Relaxed structures from a DFT study of HfCl4 adsorbed on bare Cu(111)

They can include metastable forms and reference structures, such as a clean host or a free molecule. Learned potentials proposed many of the starting structures, and made any amorphous part.

A slab (Cl4Cu64Hf), relaxed in r2SCAN+rVV10 with the first 32 atoms held:
69
Lattice="10.07 0 0 -5.035 8.7209 0 0 0 27" pbc="T T F"
Cu 0 1.454 5
Cu 2.518 1.454 5
Cu 5.035 1.454 5
Cu 7.553 1.454 5
Cu -1.259 3.634 5
Cu 1.259 3.634 5
Cu 3.776 3.634 5
Cu 6.294 3.634 5
Cu -2.518 5.814 5
Cu 0 5.814 5
Cu 2.518 5.814 5
Cu 5.035 5.814 5
Cu -3.776 7.994 5
Cu -1.259 7.994 5
Cu 1.259 7.994 5
Cu 3.776 7.994 5
Cu 1.259 0.727 7.056
Cu 3.776 0.727 7.056
Cu 6.294 0.727 7.056
Cu 8.811 0.727 7.056
Cu 0 2.907 7.056
Cu 2.518 2.907 7.056
Cu 5.035 2.907 7.056
Cu 7.553 2.907 7.056
Cu -1.259 5.087 7.056
Cu 1.259 5.087 7.056
Cu 3.776 5.087 7.056
Cu 6.294 5.087 7.056
Cu -2.518 7.267 7.056
Cu 0 7.267 7.056
Cu 2.518 7.267 7.056
Cu 5.035 7.267 7.056
Cu 2.492 0.021 9.112
Cu 5.004 0.004 9.146
Cu 7.505 0.016 9.11
Cu 10.034 0.023 9.086
Cu 1.221 2.206 9.1
Cu 3.741 2.195 9.096
Cu 6.26 2.2 9.09
Cu 8.773 2.204 9.095
Cu -0.04 4.361 9.053
Cu 2.475 4.383 9.098
Cu 5.002 4.381 9.095
Cu 7.523 4.389 9.115
Cu -1.321 6.576 9.106
Cu 1.242 6.582 9.066
Cu 3.738 6.564 9.098
Cu 6.273 6.554 9.125
Cu -0.023 5.811 10.977
Cu -0.048 1.484 11.125
Cu 2.458 1.513 11.113
Cu 4.987 1.505 11.115
Cu 7.508 1.494 11.104
Cu -1.288 3.645 11.136
Cu 6.228 3.644 11.113
Cu 3.723 3.664 11.13
Cu 2.474 5.824 11.129
Cu 4.975 5.835 11.114
Cu -3.845 8.032 11.115
Cu 3.751 8.028 11.112
Cu 1.202 3.674 11.161
Cu -2.57 5.821 11.219
Cu -1.326 8.043 11.212
Cu 1.234 8.011 11.221
Hf -0.263 6.275 13.425
Cl -2.453 5.127 13.563
Cl 1.715 7.747 13.584
Cl -1.559 8.333 13.658
Cl 0.757 4.638 14.741

A slab (Cl4Cu64Hf), relaxed in r2SCAN+rVV10 with the first 32 atoms held:
69
Lattice="10.07 0 0 -5.035 8.7209 0 0 0 27" pbc="T T F"
Cu 0 1.454 5
Cu 2.518 1.454 5
Cu 5.035 1.454 5
Cu 7.553 1.454 5
Cu -1.259 3.634 5
Cu 1.259 3.634 5
Cu 3.776 3.634 5
Cu 6.294 3.634 5
Cu -2.518 5.814 5
Cu 0 5.814 5
Cu 2.518 5.814 5
Cu 5.035 5.814 5
Cu -3.776 7.994 5
Cu -1.259 7.994 5
Cu 1.259 7.994 5
Cu 3.776 7.994 5
Cu 1.259 0.727 7.056
Cu 3.776 0.727 7.056
Cu 6.294 0.727 7.056
Cu 8.811 0.727 7.056
Cu 0 2.907 7.056
Cu 2.518 2.907 7.056
Cu 5.035 2.907 7.056
Cu 7.553 2.907 7.056
Cu -1.259 5.087 7.056
Cu 1.259 5.087 7.056
Cu 3.776 5.087 7.056
Cu 6.294 5.087 7.056
Cu -2.518 7.267 7.056
Cu 0 7.267 7.056
Cu 2.518 7.267 7.056
Cu 5.035 7.267 7.056
Cu 2.497 0.014 9.125
Cu 4.972 0.036 9.105
Cu 7.535 0.041 9.067
Cu 10.031 0.023 9.098
Cu 1.223 2.203 9.087
Cu 3.751 2.202 9.113
Cu 6.263 2.185 9.146
Cu 8.764 2.196 9.11
Cu -0.038 4.384 9.094
Cu 2.48 4.386 9.101
Cu 5 4.375 9.096
Cu 7.518 4.38 9.09
Cu 1.219 6.541 9.053
Cu -1.289 6.57 9.115
Cu 3.734 6.563 9.099
Cu 6.261 6.561 9.096
Cu 1.233 7.991 10.977
Cu -0.025 1.487 11.112
Cu 2.449 1.492 11.115
Cu -1.303 3.675 11.104
Cu 1.21 3.664 11.126
Cu 3.716 3.694 11.114
Cu 6.247 3.685 11.115
Cu -2.582 5.824 11.113
Cu -0.029 5.825 11.134
Cu 4.982 5.844 11.131
Cu -3.837 8.015 11.113
Cu 3.732 8.004 11.13
Cu 4.969 1.503 11.211
Cu 7.528 1.471 11.219
Cu 2.46 5.854 11.161
Cu -1.312 8.002 11.222
Hf 0.99 8.45 13.426
Cl 8.025 1.175 13.58
Cl -1.218 7.336 13.568
Cl 4.758 1.806 13.663
Cl 1.988 6.797 14.736

A slab (Cl4Cu64Hf), relaxed in r2SCAN+rVV10 with the first 32 atoms held:
69
Lattice="10.07 0 0 -5.035 8.7209 0 0 0 27" pbc="T T F"
Cu 0 1.454 5
Cu 2.518 1.454 5
Cu 5.035 1.454 5
Cu 7.553 1.454 5
Cu -1.259 3.634 5
Cu 1.259 3.634 5
Cu 3.776 3.634 5
Cu 6.294 3.634 5
Cu -2.518 5.814 5
Cu 0 5.814 5
Cu 2.518 5.814 5
Cu 5.035 5.814 5
Cu -3.776 7.994 5
Cu -1.259 7.994 5
Cu 1.259 7.994 5
Cu 3.776 7.994 5
Cu 1.259 0.727 7.056
Cu 3.776 0.727 7.056
Cu 6.294 0.727 7.056
Cu 8.811 0.727 7.056
Cu 0 2.907 7.056
Cu 2.518 2.907 7.056
Cu 5.035 2.907 7.056
Cu 7.553 2.907 7.056
Cu -1.259 5.087 7.056
Cu 1.259 5.087 7.056
Cu 3.776 5.087 7.056
Cu 6.294 5.087 7.056
Cu -2.518 7.267 7.056
Cu 0 7.267 7.056
Cu 2.518 7.267 7.056
Cu 5.035 7.267 7.056
Cu -0.02 0.034 9.052
Cu 2.476 0.02 9.101
Cu 5.003 0.011 9.112
Cu 7.489 0.036 9.105
Cu 1.219 2.202 9.094
Cu 3.738 2.2 9.087
Cu 6.272 2.191 9.125
Cu 8.77 2.191 9.115
Cu -0.034 4.38 9.09
Cu 2.48 4.394 9.11
Cu 4.995 4.383 9.098
Cu 7.518 4.379 9.096
Cu 3.732 6.536 9.067
Cu -1.289 6.564 9.096
Cu 1.239 6.565 9.146
Cu 6.253 6.566 9.099
Cu 3.766 8.019 10.977
Cu -0.024 1.474 11.134
Cu 2.467 1.48 11.126
Cu 4.968 1.494 11.115
Cu 3.734 3.639 11.112
Cu -1.3 3.685 11.113
Cu 1.202 3.652 11.104
Cu 6.245 3.675 11.113
Cu -2.57 5.845 11.131
Cu -0.068 5.829 11.115
Cu 5.004 5.847 11.13
Cu -1.341 8.016 11.114
Cu 7.519 1.496 11.222
Cu 2.491 5.827 11.219
Cu -3.84 8.024 11.161
Cu 1.183 8.027 11.211
Hf 3.247 8.007 13.426
Cl 8.13 1.754 13.57
Cl 3.006 5.552 13.58
Cl 0.814 8.054 13.663
Cl 5.181 7.978 14.732

A slab (Cl4Cu64Hf), relaxed in r2SCAN+rVV10 with the first 32 atoms held:
69
Lattice="10.07 0 0 -5.035 8.7209 0 0 0 27" pbc="T T F"
Cu 0 1.454 5
Cu 2.518 1.454 5
Cu 5.035 1.454 5
Cu 7.553 1.454 5
Cu -1.259 3.634 5
Cu 1.259 3.634 5
Cu 3.776 3.634 5
Cu 6.294 3.634 5
Cu -2.518 5.814 5
Cu 0 5.814 5
Cu 2.518 5.814 5
Cu 5.035 5.814 5
Cu -3.776 7.994 5
Cu -1.259 7.994 5
Cu 1.259 7.994 5
Cu 3.776 7.994 5
Cu 1.259 0.727 7.056
Cu 3.776 0.727 7.056
Cu 6.294 0.727 7.056
Cu 8.811 0.727 7.056
Cu 0 2.907 7.056
Cu 2.518 2.907 7.056
Cu 5.035 2.907 7.056
Cu 7.553 2.907 7.056
Cu -1.259 5.087 7.056
Cu 1.259 5.087 7.056
Cu 3.776 5.087 7.056
Cu 6.294 5.087 7.056
Cu -2.518 7.267 7.056
Cu 0 7.267 7.056
Cu 2.518 7.267 7.056
Cu 5.035 7.267 7.056
Cu 2.481 0.022 9.092
Cu 5.011 0.012 9.123
Cu 7.504 0.012 9.123
Cu 10.034 0.021 9.091
Cu 1.22 2.218 9.118
Cu 3.739 2.201 9.094
Cu 6.26 2.201 9.094
Cu 8.775 2.2 9.094
Cu -0.025 4.364 9.102
Cu 2.468 4.367 9.097
Cu 4.998 4.385 9.095
Cu 7.52 4.385 9.098
Cu -1.298 6.562 9.082
Cu 1.221 6.584 9.08
Cu 3.746 6.565 9.085
Cu 6.256 6.561 9.102
Cu -0.06 1.469 11.108
Cu 2.479 1.467 11.107
Cu 4.987 1.502 11.109
Cu 7.511 1.5 11.113
Cu -1.322 3.665 11.124
Cu 3.746 3.671 11.118
Cu 6.248 3.671 11.13
Cu -2.561 5.843 11.133
Cu -0.05 5.844 11.076
Cu 4.986 5.843 11.135
Cu 2.473 5.851 11.069
Cu -3.825 8.02 11.129
Cu -1.328 8.012 11.12
Cu 3.751 8.017 11.125
Cu 1.213 3.672 11.238
Cu 1.212 8.014 11.239
Cl 1.309 3.34 13.553
Hf 1.222 5.832 13.562
Cl 1.13 8.326 13.552
Cl 3.234 5.909 14.729
Cl -0.771 5.76 14.763

A slab (Cl4Cu64Hf), relaxed in rev-vdW-DF2 with the first 32 atoms held:
69
Lattice="10.204 0 0 -5.102 8.8369 0 0 0 27.3591" pbc="T T F"
Cu 0 1.473 5.066
Cu 2.551 1.473 5.066
Cu 5.102 1.473 5.066
Cu 7.653 1.473 5.066
Cu -1.276 3.682 5.066
Cu 1.276 3.682 5.066
Cu 3.826 3.682 5.066
Cu 6.378 3.682 5.066
Cu -2.551 5.891 5.066
Cu 0 5.891 5.066
Cu 2.551 5.891 5.066
Cu 5.102 5.891 5.066
Cu -3.826 8.1 5.066
Cu -1.276 8.1 5.066
Cu 1.276 8.1 5.066
Cu 3.826 8.1 5.066
Cu 1.276 0.737 7.15
Cu 3.826 0.737 7.15
Cu 6.378 0.737 7.15
Cu 8.928 0.737 7.15
Cu 0 2.946 7.15
Cu 2.551 2.946 7.15
Cu 5.102 2.946 7.15
Cu 7.653 2.946 7.15
Cu -1.276 5.155 7.15
Cu 1.276 5.155 7.15
Cu 3.826 5.155 7.15
Cu 6.378 5.155 7.15
Cu -2.551 7.364 7.15
Cu 0 7.364 7.15
Cu 2.552 7.364 7.15
Cu 5.102 7.364 7.15
Cu 2.533 0.011 9.243
Cu 5.043 0.033 9.225
Cu 7.635 0.038 9.19
Cu 10.168 0.021 9.215
Cu 1.241 2.231 9.203
Cu 3.802 2.229 9.228
Cu 8.882 2.223 9.23
Cu -0.036 4.439 9.21
Cu 2.514 4.442 9.217
Cu 5.068 4.432 9.213
Cu 7.622 4.436 9.207
Cu 1.238 6.629 9.175
Cu 3.787 6.647 9.216
Cu 6.346 6.647 9.213
Cu -1.304 6.657 9.233
Cu 6.35 2.214 9.26
Cu 1.251 8.096 11.138
Cu -0.023 1.502 11.255
Cu 2.487 1.508 11.261
Cu 5.04 1.52 11.345
Cu -1.316 3.719 11.252
Cu 1.231 3.709 11.275
Cu 3.77 3.738 11.26
Cu 6.334 3.73 11.26
Cu -2.61 5.899 11.256
Cu -0.026 5.898 11.276
Cu 2.497 5.928 11.304
Cu 5.053 5.918 11.279
Cu -3.883 8.118 11.261
Cu 3.786 8.106 11.273
Cu 7.627 1.487 11.366
Cu -1.322 8.109 11.37
Hf 0.968 8.618 13.614
Cl -1.237 7.49 13.749
Cl 8.095 1.202 13.755
Cl 4.82 1.853 13.879
Cl 1.954 6.977 14.963

A slab (Cl4Cu64Hf), relaxed in vdW-DF2 with the first 32 atoms held:
69
Lattice="10.6168 0 0 -5.3084 9.1944 0 0 0 28.4661" pbc="T T F"
Cu 0 1.533 5.271
Cu 2.655 1.533 5.271
Cu 5.308 1.533 5.271
Cu 7.963 1.533 5.271
Cu -1.327 3.831 5.271
Cu 1.327 3.831 5.271
Cu 3.981 3.831 5.271
Cu 6.636 3.831 5.271
Cu -2.655 6.13 5.271
Cu 0 6.13 5.271
Cu 2.655 6.13 5.271
Cu 5.308 6.13 5.271
Cu -3.981 8.428 5.271
Cu -1.327 8.428 5.271
Cu 1.327 8.428 5.271
Cu 3.981 8.428 5.271
Cu 1.327 0.766 7.439
Cu 3.981 0.766 7.439
Cu 6.636 0.766 7.439
Cu 9.289 0.766 7.439
Cu 0 3.065 7.439
Cu 2.655 3.065 7.439
Cu 5.308 3.065 7.439
Cu 7.963 3.065 7.439
Cu -1.327 5.363 7.439
Cu 1.327 5.363 7.439
Cu 3.981 5.363 7.439
Cu 6.636 5.363 7.439
Cu -2.655 7.662 7.439
Cu 0 7.662 7.439
Cu 2.655 7.662 7.439
Cu 5.308 7.662 7.439
Cu 2.643 0.01 9.61
Cu 5.267 0.006 9.59
Cu 7.932 0.032 9.601
Cu 10.587 0.018 9.57
Cu 1.304 2.318 9.57
Cu 3.97 2.31 9.583
Cu 6.621 2.308 9.6
Cu 9.243 2.305 9.608
Cu -0.021 4.614 9.568
Cu 2.63 4.615 9.59
Cu 5.277 4.609 9.579
Cu 7.939 4.609 9.572
Cu -1.352 6.928 9.611
Cu 1.303 6.922 9.588
Cu 3.951 6.907 9.578
Cu 6.609 6.908 9.576
Cu 0.001 1.55 11.698
Cu 2.619 1.585 11.712
Cu 3.959 3.843 11.741
Cu -1.341 3.878 11.701
Cu 1.304 3.853 11.74
Cu 6.591 3.874 11.71
Cu -2.7 6.127 11.707
Cu -0.006 6.125 11.718
Cu 5.269 6.142 11.741
Cu 2.624 6.152 11.741
Cu -4.039 8.434 11.699
Cu 3.96 8.422 11.711
Cu 5.285 1.538 11.762
Cu 7.951 1.556 11.816
Cu -1.365 8.44 11.815
Cu 1.287 8.456 11.759
Cl 8.054 1.722 14.336
Cl -1.597 8.421 14.336
Hf 5.883 0.471 14.483
Cl 1.588 7.904 15.693
Cl 4.899 2.187 15.777
